Relaxed structures: amorphous SiO2/HfO2 with an oxide layer of 50% Ag and 50% W

Each slab has the added oxide between SiO2 below and HfO2 above. Learned potentials melted, quenched and relaxed it. DFT then relaxed only its middle, for up to 12 steps.

A slab (Ag4Hf24O110Si24W4), relaxed in r2SCAN:
166
Lattice="10.5 0 0 0 10.5 0 0 0 30" pbc="T T F"
O 1.71 0.561 5.405
O 2.025 3.406 5.533
O 8.828 3.955 5.844
O 2.77 6.049 5.795
O 9.518 6.581 5.785
O 4.935 7.755 5.908
O 2.35 8.626 5.913
O 10.242 9.147 5.879
Si 1.447 2 6.126
O 10.325 1.927 6.249
Si 1.227 9.735 6.248
O 7.623 1.511 6.354
Si 3.375 7.465 6.363
Si 2.111 4.739 6.509
O 7.717 8.217 6.46
Si 8.882 2.516 6.621
Si 9.522 5.212 6.628
Si 9.323 7.994 6.567
Si 6.15 8.318 6.879
O 0.576 4.932 7.007
O 5.924 9.937 6.972
Si 6.875 0.625 7.52
O 2.175 1.933 7.583
O 3.033 4.495 7.804
O 1.116 10.161 7.838
O 8.635 5.38 7.995
O 3.365 7.484 7.989
O 9.944 7.774 8.073
O 8.842 2.826 8.219
O 5.944 7.46 8.259
O 8.086 10.448 8.365
O 5.98 1.523 8.512
Si 1.67 0.915 8.736
Si 8.258 4.146 8.97
Si 4.543 7.228 9.078
O 6.67 3.954 9.194
Si 3.329 4.418 9.363
Si 5.738 2.702 9.575
O 4.195 3.095 9.58
Si 10.11 7.996 9.643
O 0.687 1.877 9.659
O 4.165 5.756 9.712
O 2.719 0.302 9.837
Si 8.281 10.258 9.972
O 9.698 9.512 10.06
O 2.006 4.163 10.307
O 9.061 6.948 10.273
O 8.914 4.234 10.402
O 1.016 7.763 10.435
O 4.848 8.017 10.475
O 7.035 9.399 10.537
O 8.342 1.09 10.883
Si 1.208 2.816 10.897
O 6.043 2.287 11.081
Si 6.159 8.35 11.403
Si 2.653 0.388 11.502
O 2.17 1.906 11.799
Si 7.305 1.783 11.938
Si 8.78 6.972 11.864
O 7.175 7.189 11.926
O 0.156 3.407 11.966
Si 9.169 4.041 11.987
Si 0.975 8.265 12.031
O 1.593 9.768 12.017
O 4.095 0.316 12.208
Ag 2.192 5.125 12.527
O 9.855 8.07 12.468
O 8.078 3.031 12.604
O 9.112 5.552 12.568
O 5.616 8.909 12.805
O 6.657 0.799 13.016
O 1.783 7.309 13.028
Si 5.293 10.436 13.237
Ag 3.397 7.515 14.39
O 1.993 0.543 14.634
O 2.222 4.358 14.575
Ag 0.256 6.107 14.575
O 4.989 0.012 14.798
O 9.552 4.143 14.769
O 5.076 7.905 15.62
O 8.056 2.219 16.132
W 1.856 0.965 16.282
O 0.733 2.492 16.312
W 2.189 4.059 16.309
O 3.219 2.463 16.39
W 9.058 3.614 16.383
W 5.175 9.446 16.439
Ag 5.647 2.331 16.56
O 7.765 4.825 16.783
O 0.595 5.011 16.782
O 3.523 5.147 16.816
O 6.869 9.946 16.762
O 0.629 10.302 16.873
O 3.545 10.377 16.869
O 5.046 8.854 18.234
O 9.446 3.602 18.329
O 2.1 3.806 18.52
O 5.554 3.762 18.506
O 2.059 1.131 18.627
O 9.09 9.043 18.595
O 5.558 0.925 18.72
O 9.081 1.042 18.683
O 5.589 6.288 18.66
Hf 7.245 5.099 18.811
O 9.079 6.184 18.756
O 2.094 6.31 18.798
O 2.035 9.108 18.774
Hf 7.462 10.357 18.814
Hf 3.853 5.062 18.928
Hf 0.39 5.102 18.953
Hf 0.273 10.206 18.972
Hf 3.679 10.297 19.063
Hf 5.606 2.43 20.125
Hf 9.145 2.439 20.146
Hf 9.027 7.667 20.14
O 7.153 8.863 20.137
Hf 2.079 2.49 20.161
O 7.427 3.599 20.176
Hf 2.042 7.709 20.224
Hf 5.51 7.657 20.175
O 0.349 3.639 20.414
O 3.845 3.594 20.363
O 0.249 8.814 20.47
O 3.867 8.861 20.498
O 0.342 1.076 20.595
O 3.785 1.111 20.631
O 7.349 1.09 20.581
O 0.307 6.341 20.636
O 3.866 6.308 20.624
O 7.277 6.341 20.602
O 2.067 2.229 22.291
O 5.568 2.236 22.297
O 9.061 2.233 22.285
O 2.076 7.477 22.287
O 5.583 7.484 22.291
O 9.066 7.479 22.282
O 2.073 4.95 22.487
O 5.572 4.957 22.494
O 9.071 4.95 22.483
O 2.075 10.202 22.479
O 5.573 10.206 22.486
O 9.069 10.205 22.476
Hf 0.32 0.817 22.765
Hf 3.823 0.82 22.777
Hf 7.32 0.824 22.771
Hf 0.322 6.063 22.769
Hf 3.823 6.068 22.776
Hf 7.325 6.072 22.773
Hf 2.068 3.479 23.879
Hf 5.569 3.486 23.883
Hf 9.068 3.48 23.875
Hf 2.074 8.731 23.869
Hf 5.578 8.734 23.875
Hf 9.072 8.733 23.865
O 0.313 2.183 24.24
O 7.321 2.191 24.249
O 0.322 7.436 24.235
O 3.828 7.437 24.246
O 7.332 7.44 24.248
O 3.815 2.186 24.253
O 0.319 4.627 24.303
O 3.817 4.629 24.307
O 7.322 4.634 24.304
O 0.323 9.877 24.29
O 3.823 9.877 24.299
O 7.325 9.884 24.297

A slab (Ag4Hf24O110Si24W4), relaxed in r2SCAN:
166
Lattice="10.5 0 0 0 10.5 0 0 0 30" pbc="T T F"
O 8.546 9.016 5.342
O 9.991 1.163 5.539
O 8.214 6.169 5.572
O 1.482 3.083 5.967
O 9.409 3.753 5.984
Si 7.879 7.685 6.105
Si 9.007 10.452 6.093
O 6.736 4.058 6.168
O 7.59 0.715 6.31
Si 10.462 2.546 6.328
O 2.165 5.665 6.251
O 6.249 7.796 6.261
Si 8.198 4.75 6.415
O 4.088 3.887 6.588
O 3.49 7.952 6.554
Si 2.477 4.132 6.735
O 5.176 10.099 6.777
Si 4.969 8.501 6.999
Si 2.273 7.023 7.149
Si 5.566 3.624 7.216
O 0.841 7.789 7.198
Si 6.334 0.602 7.329
O 9.816 9.944 7.418
O 5.664 2.043 7.529
O 8.616 7.689 7.543
O 10.492 2.224 7.911
Si 10.016 8.405 7.919
O 8.33 4.993 8.031
O 2.137 4.033 8.32
O 5.89 4.426 8.615
O 4.992 8.235 8.588
O 6.987 0.029 8.694
O 2.608 6.528 8.674
Si 7.31 4.896 9.295
Si 10.453 1.577 9.363
O 0.914 0.29 9.475
Si 2.323 5.169 9.48
O 10.206 8.136 9.471
O 8.937 1.305 9.74
O 2.53 8.872 9.813
Si 4.147 8.667 9.897
Si 7.701 0.359 10.105
O 7.153 6.296 10.133
O 0.952 5.114 10.347
O 7.946 3.869 10.399
O 4.662 10.15 10.367
O 0.507 2.551 10.496
O 3.46 5.009 10.645
Si 1.585 9.907 10.644
O 8.318 9.491 10.714
Si 9.616 8.564 10.907
O 4.4 7.632 11.121
O 6.779 1.082 11.184
Si 0.718 3.853 11.358
O 0.414 9.262 11.583
O 2.497 0.264 11.678
Si 7.578 6.699 11.669
O 9.099 7.273 11.716
Si 4.11 0.188 11.809
Si 8.359 4.015 11.973
O 9.941 4.228 12.249
Si 3.071 4.857 12.228
O 2.053 3.566 12.266
O 4.643 1.561 12.439
O 6.619 7.769 12.379
O 7.591 5.324 12.533
Si 5.038 8.042 12.563
O 8.001 2.726 12.847
O 4.595 9.559 12.88
O 2.1 5.967 12.952
W 6.543 1.555 13.084
O 4.407 4.694 13.145
O 7.143 0.151 13.818
O 4.469 7.202 13.795
Si 4.753 5.728 14.411
Ag 3.516 2.241 14.525
O 5.869 2.476 14.453
Hf 1.506 5.799 14.819
O 6.181 5.713 15.088
O 1.598 3.845 15.52
Ag 7.398 3.868 15.534
O 3.465 5.514 15.459
O 10.167 5.372 15.7
O 1.667 7.546 15.745
O 9.492 2.641 15.752
O 7.969 8.995 16.089
Ag 8.372 6.699 16.349
W 10.393 3.767 16.702
O 6.228 0.744 16.788
O 5.096 3.916 16.787
O 3.382 2.012 16.93
Hf 3.074 4.03 17.014
Ag 5.565 6.301 17.235
W 7.163 9.809 17.378
O 2.03 9.863 17.385
W 1.676 8.146 17.479
O 10.359 7.859 17.665
Hf 5.288 2.256 17.807
O 1.082 2.687 17.869
O 9.171 4.059 18.009
O 1.525 5.066 17.974
O 3.32 7.401 17.977
O 6.108 8.597 18.216
O 8.316 0.107 18.491
Hf 2.222 1.144 18.712
O 8.157 6.955 18.743
O 4.293 0.683 18.893
O 3.768 3.621 18.98
O 6.502 3.445 19.089
O 0.682 0.219 19.444
O 1.404 7.784 19.459
Hf 9.928 7.323 19.646
Hf 1.216 4.002 19.801
O 5.029 6.23 19.783
Hf 8.505 3.807 20.012
Hf 3.248 7.223 20.05
Hf 6.694 7.299 19.981
O 10.16 2.667 20.066
Hf 9.424 0.518 20.208
O 10.141 5.317 20.194
O 9.242 8.989 20.434
O 2.213 2.22 20.507
Hf 5.062 3.893 20.47
O 3.402 9.143 20.598
Hf 4.934 0.04 20.665
O 7.902 1.958 20.73
O 2.433 5.479 20.715
O 7.33 5.444 20.758
O 6.434 9.151 20.751
O 5.176 2.029 20.923
O 3.721 0.315 22.31
O 8.973 0.317 22.319
O 3.719 3.819 22.312
O 8.97 3.82 22.319
O 3.721 7.317 22.31
O 8.972 7.316 22.317
O 1.193 0.322 22.509
O 6.445 0.324 22.509
O 1.191 3.822 22.507
O 6.444 3.823 22.51
O 1.194 7.321 22.509
O 6.446 7.323 22.511
Hf 2.307 2.073 22.794
Hf 7.559 2.073 22.801
Hf 2.308 5.572 22.795
Hf 7.56 5.572 22.803
Hf 2.309 9.072 22.795
Hf 7.561 9.073 22.802
Hf 4.972 0.321 23.895
Hf 10.225 0.321 23.902
Hf 4.972 3.821 23.896
Hf 10.225 3.821 23.901
Hf 4.972 7.322 23.896
Hf 10.225 7.321 23.901
O 0.87 2.073 24.323
O 3.677 2.07 24.265
O 6.118 2.072 24.323
O 8.929 2.073 24.274
O 0.872 5.571 24.321
O 3.679 5.573 24.266
O 6.119 5.571 24.324
O 8.93 5.573 24.277
O 0.871 9.073 24.322
O 3.679 9.069 24.268
O 6.119 9.074 24.323
O 8.931 9.069 24.276

A slab (Ag4Hf24O110Si24W4), relaxed in r2SCAN:
166
Lattice="10.5 0 0 0 10.5 0 0 0 30" pbc="T T F"
O 1.194 2.421 5.321
O 9.444 0.815 5.681
O 3.773 2.955 5.746
O 1.853 4.984 5.704
O 1.628 7.661 5.799
Si 2.246 3.444 6.039
O 3.962 6.274 6.025
O 5.391 8.342 5.955
O 7.312 9.922 5.98
O 5.031 0.62 6.095
Si 0.433 1.247 6.143
O 1.341 10.381 6.1
O 9.752 8.802 6.27
Si 2.404 6.354 6.394
O 6.418 5.698 6.526
Si 0.856 8.887 6.537
Si 8.786 10.09 6.532
Si 5.823 9.786 6.569
Si 4.861 2.137 6.653
O 6.269 3.005 6.665
Si 5.295 6.881 6.669
Si 6.443 4.4 7.518
O 0.125 1.775 7.646
O 2.088 3.343 7.638
O 2.34 6.485 8.023
O 1.108 8.76 8.135
O 8.699 10.322 8.148
O 4.353 1.982 8.205
O 5.719 9.681 8.197
O 5.27 7.155 8.271
O 5.158 4.375 8.514
O 7.704 4.504 8.549
Si 0.986 2.712 8.626
Si 1.553 7.498 9.037
Si 5.941 8.342 9.126
Si 4.825 3.012 9.342
O 0.121 3.906 9.274
O 7.547 8.273 9.328
Si 8.513 9.56 9.558
O 0.379 6.574 9.659
O 1.462 1.699 9.791
O 6.288 2.645 9.928
Si 7.414 3.813 10.084
O 2.564 8.141 10.102
Si 0.468 5.075 10.38
O 9.714 8.794 10.424
O 8.023 0.247 10.508
O 3.809 3.092 10.54
O 5.279 8.471 10.55
O 8.616 2.928 10.717
O 1.941 4.769 10.913
O 6.885 4.904 11.182
Si 1.238 1.235 11.337
Si 8.617 1.454 11.419
O 1.857 10.253 11.546
Si 2.342 8.723 11.602
O 10.172 1.151 11.732
Si 2.854 3.675 11.713
O 10.063 5.519 11.659
W 9.823 7.518 11.79
O 8.093 6.955 12.084
O 1.267 7.604 12.147
O 1.958 2.39 12.214
Si 5.246 8.411 12.16
Si 6.92 5.872 12.504
O 3.665 8.565 12.51
O 5.671 6.912 12.631
O 7.649 1.42 12.704
O 6.1 9.668 12.675
O 3.618 4.406 12.883
O 9.739 8.518 13.173
Si 6.804 0.337 13.581
Ag 4.917 2.886 13.603
Ag 2.572 6.348 13.614
O 7.092 5.041 13.881
O 5.744 1.108 14.497
O 7.88 10.044 14.512
O 2.178 9.96 14.622
Ag 0.456 8.322 15.044
Si 7.474 4.565 15.443
O 8.352 7.625 15.392
O 5.674 8.516 15.412
O 3.391 5.988 15.615
O 7.095 3.034 15.756
O 9.01 4.979 15.76
W 7.243 8.998 15.942
O 4.181 3.151 16.002
W 2.527 10.264 16.307
O 4.099 0.564 16.595
Hf 5.816 1.72 16.597
O 6.666 5.388 16.643
W 3.347 4.573 16.677
O 6.943 0.087 16.907
O 1.249 0.791 16.973
Hf 8.944 6.508 17.038
O 0.092 7.55 17.055
O 1.696 4.281 17.231
Ag 4.503 7.576 17.177
O 2.447 8.674 17.164
O 7.612 8.098 17.653
O 4.182 4.944 18.215
O 5.644 2.766 18.45
Hf 6.412 4.757 18.608
O 10.429 2.752 18.803
Hf 1.144 8.136 18.808
O 4.921 9.427 18.784
O 10.248 9.686 18.753
O 8.309 5.452 18.859
O 0.454 6.097 19.015
Hf 0.809 1.028 19.087
O 5.739 6.552 19.077
O 2.461 2.297 19.409
Hf 1.172 4.131 19.371
Hf 6.599 8.534 19.402
O 2.15 9.966 19.535
O 2.883 7.511 19.78
O 7.5 10.213 19.899
Hf 4.226 2.769 20.248
Hf 4.16 6.165 20.424
Hf 3.863 9.608 20.397
O 2.919 4.545 20.475
Hf 9.494 6.21 20.454
O 8.15 7.751 20.488
Hf 9.235 9.638 20.511
O 5.526 4.414 20.65
O 4.743 0.934 20.812
O 0.157 7.947 20.8
O 10.491 0.747 20.895
O 0.008 4.516 20.959
O 5.219 8.027 20.987
O 4.083 2.681 22.56
O 9.334 2.682 22.558
O 4.082 6.184 22.559
O 9.332 6.184 22.557
O 4.082 9.681 22.558
O 9.332 9.684 22.557
O 1.361 2.675 22.755
O 6.611 2.676 22.755
O 1.361 6.174 22.754
O 6.611 6.174 22.756
O 1.361 9.675 22.754
O 6.611 9.675 22.754
Hf 0.247 0.925 23.043
Hf 5.498 0.924 23.042
Hf 0.248 4.425 23.043
Hf 5.498 4.426 23.044
Hf 0.248 7.925 23.041
Hf 5.498 7.925 23.043
Hf 2.834 2.674 24.144
Hf 8.085 2.676 24.144
Hf 2.833 6.174 24.144
Hf 8.084 6.175 24.142
Hf 2.834 9.674 24.142
Hf 8.084 9.675 24.143
O 4.129 0.927 24.515
O 9.38 0.93 24.516
O 4.129 4.429 24.515
O 9.38 4.43 24.513
O 4.129 7.93 24.516
O 9.38 7.93 24.513
O 1.689 0.924 24.569
O 6.939 0.925 24.567
O 1.688 4.424 24.569
O 6.939 4.425 24.571
O 1.688 7.924 24.567
O 6.939 7.925 24.568

A slab (Ag4Hf24O110Si24W4), relaxed in r2SCAN:
166
Lattice="10.5 0 0 0 10.5 0 0 0 30" pbc="T T F"
O 4.05 3.231 5.43
O 6.595 4.036 5.503
O 1.349 4.02 5.683
O 7.47 6.649 5.694
O 6.12 1.372 5.84
O 5.039 7.69 5.848
O 3.249 5.728 5.913
Si 5.555 2.891 6.015
O 9.084 4.483 6.102
O 6.96 9.418 6.05
Si 2.902 4.169 6.163
Si 7.578 5.099 6.267
Si 6.583 7.89 6.33
O 8.576 0.774 6.522
Si 0.034 3.964 6.667
Si 3.808 7.034 6.677
Si 7.029 0.372 6.776
O 2.605 8.134 6.787
O 0.534 10.145 7.019
O 0.008 2.388 7.055
Si 9.966 0.881 7.332
O 5.448 2.96 7.622
Si 1.488 8.949 7.673
O 2.979 3.756 7.754
O 6.995 5.216 7.803
O 0.316 5.029 7.859
O 6.71 7.757 7.954
O 4.504 6.445 8.051
O 0.514 7.755 8.229
O 6.599 0.377 8.4
Si 6.077 6.374 8.521
Si 4.164 3.02 8.578
O 2.411 9.719 8.758
O 9.461 0.794 8.861
Si 0.559 6.25 8.87
O 3.743 1.508 8.987
O 1.224 1.682 9.133
Si 2.408 0.721 9.434
O 2.064 6.026 9.489
Ag 10.488 3.228 9.94
O 4.419 3.947 9.934
Si 6.725 0.762 9.983
O 6.915 2.321 10.131
O 6.045 6.072 10.105
O 9.999 6.115 10.109
Si 9.486 0.125 10.321
O 10.33 9.226 10.503
O 7.947 10.374 10.665
O 5.46 0.217 10.909
Si 5.097 5.026 10.918
O 2.364 0.384 11.044
Si 2.335 6.276 11.051
Ag 8.094 3.523 11.22
O 10.213 1.108 11.438
O 1.998 7.84 11.372
O 3.848 5.989 11.608
Si 10.198 5.889 11.73
Si 0.581 8.557 11.78
O 1.26 5.381 11.888
Si 1.158 0.685 12.071
O 5.915 4.504 12.195
O 9.168 4.888 12.376
O 10.153 7.381 12.436
Si 5.25 10.274 12.43
O 4.895 8.692 12.523
O 0.891 9.747 12.836
O 1.663 1.812 13.096
O 4.043 0.564 13.211
O 3.924 3.198 13.434
O 6.565 10.486 13.383
Si 3.165 1.82 13.704
Hf 4.056 7.432 13.693
Hf 5.582 3.985 14.104
O 2.095 7.399 14.117
O 6.8 2.419 14.366
Ag 8.713 4.749 14.436
O 5.061 5.956 14.454
Si 6.836 0.855 14.716
O 2.856 1.725 15.32
W 0.816 7.457 15.431
O 4.415 8.566 15.395
O 10.032 8.733 15.442
O 0.031 5.926 15.51
O 8.047 0.319 15.607
O 5.473 0.528 15.735
O 4.675 3.526 15.994
O 7.353 4.593 16.086
Ag 4.581 6.255 16.604
W 3.164 2.895 16.739
O 2.093 4.301 16.712
O 6.763 8.503 16.744
W 5.253 9.51 16.74
O 1.774 7.721 16.881
Hf 8.679 9.317 16.871
O 2.204 1.647 17.806
W 7.507 4.706 17.845
O 3.946 9.364 18.028
O 8.86 5.818 18.149
O 6.083 0.028 18.22
O 8.874 0.224 18.257
O 6.193 5.877 18.291
O 9.659 8.324 18.296
O 8.701 3.124 18.365
O 6.337 3.232 18.511
O 3.824 3.403 18.452
O 3.606 6.619 18.597
Hf 2.334 4.928 18.815
O 1.347 10.005 18.752
Hf 7.359 1.495 18.887
Hf 2.058 8.125 19.001
O 0.998 6.353 19.085
Si 1.869 0.974 19.248
O 1.047 3.697 19.495
Hf 9.663 6.828 19.912
Hf 9.923 9.895 19.948
Hf 4.875 10.005 20.024
O 0.514 1.307 20.086
Hf 9.826 3.123 20.087
Hf 5.047 6.59 20.106
O 5.918 8.357 20.068
O 3.18 1.031 20.224
Hf 5.005 3.32 20.157
O 5.836 1.395 20.305
O 8.533 1.402 20.509
O 3.432 4.843 20.523
O 8.934 4.91 20.531
O 0.626 8.323 20.458
O 3.388 8.456 20.494
O 6.019 4.898 20.603
O 8.565 8.429 20.558
O 4.513 3.116 22.168
O 9.762 3.118 22.162
O 4.51 6.614 22.161
O 9.76 6.616 22.156
O 4.515 10.12 22.167
O 9.764 10.121 22.16
O 7.23 6.616 22.35
O 1.982 3.117 22.362
O 7.231 3.115 22.36
O 1.979 6.617 22.351
O 1.985 10.119 22.361
O 7.232 10.116 22.358
Hf 8.348 1.366 22.645
Hf 3.096 4.869 22.645
Hf 8.346 4.867 22.639
Hf 3.096 8.366 22.643
Hf 8.346 8.366 22.637
Hf 3.099 1.369 22.652
Hf 0.507 6.616 23.742
Hf 5.759 6.614 23.745
Hf 0.51 10.116 23.748
Hf 0.507 3.117 23.75
Hf 5.76 3.115 23.753
Hf 5.761 10.114 23.752
O 4.462 1.369 24.131
O 9.711 1.369 24.122
O 4.46 4.87 24.123
O 9.709 4.872 24.118
O 4.462 8.365 24.117
O 9.711 8.368 24.113
O 1.653 1.367 24.175
O 6.905 1.363 24.171
O 1.652 4.87 24.169
O 6.904 4.867 24.167
O 1.654 8.364 24.167
O 6.906 8.362 24.167

A slab (Ag4Hf24O110Si24W4), relaxed in r2SCAN:
166
Lattice="10.5 0 0 0 10.5 0 0 0 30" pbc="T T F"
O 5.556 5.339 5.441
O 2.915 6.08 5.468
O 3.831 10.454 5.481
O 4.749 7.971 5.562
O 6.627 9.704 5.585
O 1.243 9.675 5.715
Si 4.431 6.442 5.947
O 7.293 3.114 5.993
O 9.223 9.119 5.983
Si 5.069 9.499 6.02
O 1.045 4.351 6.102
O 0.517 7.113 6.1
Si 2.395 0.167 6.279
O 1.891 1.73 6.334
O 9.864 2.401 6.405
Si 6.113 4.17 6.44
Si 1.555 5.878 6.357
Si 0.204 8.68 6.492
Si 7.862 9.688 6.661
Si 0.844 2.901 6.838
O 4.822 3.277 6.912
Si 8.362 2.306 6.971
O 8.015 0.734 7.15
O 4.457 6.346 7.561
O 5.171 9.845 7.619
O 6.718 4.893 7.778
O 2.683 10.059 7.766
O 1.917 5.953 7.939
O 7.599 8.615 7.876
O 0.293 8.938 8.099
O 8.348 3.036 8.442
Si 4.509 2.993 8.492
O 0.941 3.118 8.452
Si 3.371 5.82 8.623
Si 4.021 10.445 8.601
O 3.85 1.557 8.691
Si 7.117 3.914 9.022
O 3.652 4.265 9.041
O 5.889 2.919 9.333
Si 7.576 8.759 9.515
Si 0.104 8.841 9.677
O 9.056 9.148 10.032
O 4.027 9.621 9.975
Si 1.229 3.112 10.055
O 3.062 6.489 10.085
O 0.555 7.347 10.062
O 7.3 7.274 10.068
O 6.563 9.858 10.205
O 1.062 4.681 10.412
O 7.416 4.75 10.393
O 0.907 10.006 10.454
O 2.652 2.563 10.643
Si 1.542 6.214 10.649
O 0.187 2.083 10.801
Si 5.171 9.928 11.093
Si 7.68 6.161 11.186
Si 0.579 0.671 11.54
O 4.625 0.861 11.671
O 9.201 6.108 11.739
Si 3.26 1.778 11.951
O 1.367 6.357 12.259
O 5.298 8.849 12.277
O 1.962 0.85 12.4
O 9.811 0.231 12.473
O 6.764 6.599 12.485
Si 10.327 6.566 12.854
O 10.228 8.191 12.921
O 3.666 2.862 13.036
Si 6.389 8.04 13.203
O 7.732 9.033 13.167
Si 9.294 9.427 13.287
Ag 2.222 4.599 13.57
Ag 5.35 2.687 14.181
O 10.28 5.782 14.218
O 4.069 5.789 14.361
O 5.811 7.872 14.692
O 9.614 9.797 14.868
Ag 8.414 5.781 15.09
O 7.047 2.289 15.328
O 2.115 2.991 15.276
Ag 4.749 9.583 15.659
O 6.521 5.506 15.889
W 4.843 6.057 15.882
O 1.344 8.572 16.027
O 0.998 0.696 16.501
W 10.447 9.414 16.462
W 2.28 1.92 16.598
W 8.089 2.325 16.717
O 3.836 0.97 16.763
O 9.058 0.819 16.936
O 9.006 3.853 16.899
O 4.098 4.658 16.865
O 4.257 7.528 16.891
O 9.363 8.079 16.979
O 2.184 2.791 18.198
O 7.29 2.188 18.316
O 0.066 9.691 18.56
O 7.983 6.095 18.718
O 2.757 9.493 18.688
O 5.293 9.567 18.736
O 5.25 6.026 18.843
O 2.714 6.121 18.76
O 10.494 6.069 18.79
O 4.799 2.542 18.907
Hf 3.921 4.455 18.891
Hf 3.94 7.779 18.94
O 8.03 9.52 18.873
Hf 4.012 0.612 18.966
O 10.086 2.54 18.957
Hf 9.248 4.493 18.963
Hf 9.11 7.753 19.04
Hf 9.116 0.71 19.18
O 2.411 0.939 20.238
O 7.666 4.118 20.213
Hf 1.375 9.539 20.224
Hf 6.328 2.548 20.285
Hf 1.189 2.596 20.26
Hf 6.592 6.009 20.277
Hf 1.37 6.082 20.27
Hf 6.575 9.498 20.306
O 2.413 4.202 20.354
O 7.644 0.912 20.525
O 2.459 7.832 20.532
O 7.693 7.748 20.569
O 10.427 7.9 20.648
O 5.132 0.731 20.723
O 10.424 0.686 20.737
O 5.167 4.316 20.735
O 10.399 4.36 20.723
O 5.171 7.824 20.69
O 1.052 2.55 22.388
O 6.303 2.55 22.386
O 1.054 6.05 22.39
O 6.304 6.051 22.388
O 1.057 9.544 22.393
O 6.304 9.547 22.389
O 9.025 2.549 22.58
O 3.776 2.558 22.582
O 3.774 6.06 22.584
O 9.026 6.053 22.584
O 9.028 9.549 22.583
O 3.776 9.555 22.583
Hf 4.891 0.805 22.87
Hf 10.142 0.8 22.871
Hf 4.891 4.308 22.87
Hf 10.141 4.301 22.871
Hf 4.893 7.807 22.872
Hf 10.145 7.801 22.875
Hf 7.553 2.549 23.971
Hf 2.305 2.556 23.972
Hf 2.305 6.056 23.976
Hf 7.556 6.05 23.973
Hf 7.557 9.549 23.973
Hf 2.308 9.554 23.977
O 1.01 0.806 24.346
O 6.258 0.804 24.345
O 1.01 4.306 24.346
O 6.259 4.304 24.344
O 6.264 7.801 24.346
O 3.452 0.807 24.395
O 8.701 0.799 24.395
O 3.452 4.307 24.396
O 8.701 4.298 24.394
O 1.014 7.801 24.351
O 3.457 7.808 24.403
O 8.706 7.801 24.401
